Relaxed structures: Fm-3m Ag(110) on Pm-3m CoAl(110)

3 cells of Ag(110) on 3 of CoAl(110), with [1-1-2] along [1-11]; the film is strained by −2.4% and −2.4% in the plane and +2.8% along its normal. The learned potential PET-MAD placed the film on the substrate, for up to three pairs of terminations. DFT then relaxed up to 6 Å on each side of the interface, with the rest of the substrate held and the rest of the film rigid, and the same atoms of each slab alone.

The interface (Ag24Al18Co18), relaxed in r2SCAN+rVV10:
60
Lattice="2.8165 3.9832 0 -5.633 3.9832 0 0 0 35.84" pbc="T T F"
Al -4.224 3.988 6.708
Al -1.408 3.988 6.708
Al 1.409 3.988 6.708
Co -2.816 1.994 6.866
Co 0.001 1.994 6.866
Co -2.816 5.978 6.866
Al -1.408 1.991 8.757
Al 1.408 1.991 8.757
Co -5.633 3.982 8.803
Co -2.816 3.982 8.803
Co 0.001 3.982 8.803
Al -1.408 5.974 8.757
Co -2.816 1.992 10.76
Co 0 1.992 10.76
Al -4.225 3.983 10.751
Al -1.409 3.983 10.751
Al 1.408 3.983 10.751
Co -2.816 5.975 10.76
Al -1.406 1.991 12.744
Al 1.406 1.992 12.744
Co -2.817 3.983 12.749
Co -0.003 3.986 12.744
Al -1.408 5.974 12.743
Co -2.813 7.963 12.744
Co 0 1.991 14.708
Al 1.408 3.983 14.737
Co -2.811 5.979 14.712
Co -0.007 5.969 14.712
Al -4.22 3.993 14.76
Al -1.414 3.973 14.761
Co -0.013 0.046 16.671
Al -1.467 1.98 16.748
Co 0.013 3.936 16.672
Co -2.818 3.982 16.728
Al -1.409 5.974 16.713
Al -4.167 5.986 16.751
Ag -0.007 1.985 18.878
Ag -4.599 3.368 18.923
Ag -1.048 4.586 18.922
Ag 1.401 3.976 20.267
Ag -2.366 2.619 20.371
Ag -3.28 5.335 20.37
Ag -0.006 1.982 21.802
Ag -0.942 4.631 21.82
Ag -1.888 7.301 21.821
Ag -2.351 2.645 23.297
Ag 1.402 3.973 23.278
Ag -3.294 5.301 23.297
Ag -0.006 1.981 24.762
Ag -0.945 4.636 24.762
Ag -1.884 7.292 24.762
Ag -2.356 2.645 26.234
Ag 1.399 3.973 26.234
Ag -3.295 5.3 26.234
Ag -0.01 1.978 27.755
Ag -0.949 4.634 27.755
Ag -1.888 7.289 27.755
Ag -2.36 2.643 29.15
Ag 1.395 3.971 29.15
Ag -3.299 5.298 29.15

The strained slab of Fm-3m Ag(110) alone (Ag24), relaxed in r2SCAN+rVV10:
24
Lattice="2.8165 3.9832 0 -5.633 3.9832 0 0 0 24" pbc="T T F"
Ag -0.013 1.98 6.867
Ag -0.952 4.635 6.867
Ag -1.89 7.29 6.865
Ag -2.358 2.643 8.264
Ag 1.397 3.97 8.262
Ag -3.296 5.297 8.264
Ag -0.008 1.979 9.788
Ag -0.947 4.634 9.789
Ag -1.887 7.29 9.789
Ag -2.354 2.643 11.258
Ag 1.401 3.97 11.258
Ag -3.293 5.298 11.258
Ag -0.007 1.978 12.746
Ag -0.945 4.633 12.746
Ag -1.884 7.289 12.746
Ag -2.357 2.642 14.218
Ag 1.399 3.97 14.218
Ag -3.295 5.297 14.218
Ag -0.011 1.975 15.739
Ag -0.949 4.631 15.739
Ag -1.888 7.286 15.739
Ag -2.361 2.64 17.135
Ag 1.395 3.968 17.135
Ag -3.3 5.295 17.135
